Relaxed point defects in Y5Co4Ga3 (Pm)

Each is one defect in a periodic cell, named by the atoms that it adds and removes. Nearby atoms may have rearranged, and its site needn't be the most stable one. Unless it was free, the lattice is the bulk crystal's, which may come from another functional.

One Y vacancy (Co16Ga12Y19, net moment 1.2 μB), relaxed in r2SCAN:
47
Lattice="-7.3892 0 6.9016 -0.0014 -9.0668 -6.9652 14.7785 -18.1336 -13.8032" pbc="T T T"
Ga 13.422 -24.934 -17.967
Co 13.558 -22.68 -16.833
Y 11.119 -24.934 -15.908
Co 10.015 -22.662 -14.229
Co 12.185 -20.441 -13.335
Ga 9.589 -20.465 -13.128
Y 7.467 -22.772 -12.612
Y 7.533 -18.139 -12.543
Y 11.166 -18.105 -11.708
Co 9.021 -15.867 -11.258
Ga 5.934 -20.478 -11.168
Ga 6.258 -15.867 -11.162
Co 8.43 -20.352 -10.871
Co 5.713 -18.346 -9.926
Co 5.713 -13.387 -9.926
Y 8.203 -17.607 -9.278
Y 8.203 -14.126 -9.278
Y 3.561 -20.501 -9.005
Y 4.268 -15.867 -9.02
Y 7.09 -11.253 -8.244
Ga 5.131 -18.26 -7.577
Ga 5.131 -13.474 -7.577
Co 2.678 -18.22 -7.214
Co 2.678 -13.513 -7.214
Ga 2.3 -15.867 -6.705
Co 4.795 -11.293 -6.433
Co 4.823 -15.867 -6.279
Ga 2.2 -11.268 -6.226
Y 0.077 -8.961 -5.71
Y 0.144 -13.595 -5.642
Y 3.956 -8.957 -4.976
Y 3.777 -13.628 -4.806
Ga -1.455 -11.256 -4.266
Co 1.133 -6.8 -4.217
Co 1.041 -11.382 -3.97
Co -1.22 -9.054 -3.029
Y 1.563 -8.893 -2.607
Y 1.563 -4.707 -2.607
Y -3.828 -11.232 -2.104
Y -0.3 -2.347 -1.342
Y -0.391 -6.8 -1.244
Ga -2.229 -9.08 -0.756
Ga -2.229 -4.52 -0.756
Co -4.764 -9.072 -0.426
Ga -5.244 -6.8 0.43
Co -2.427 -6.8 0.431
Y -3.433 -4.643 1.926
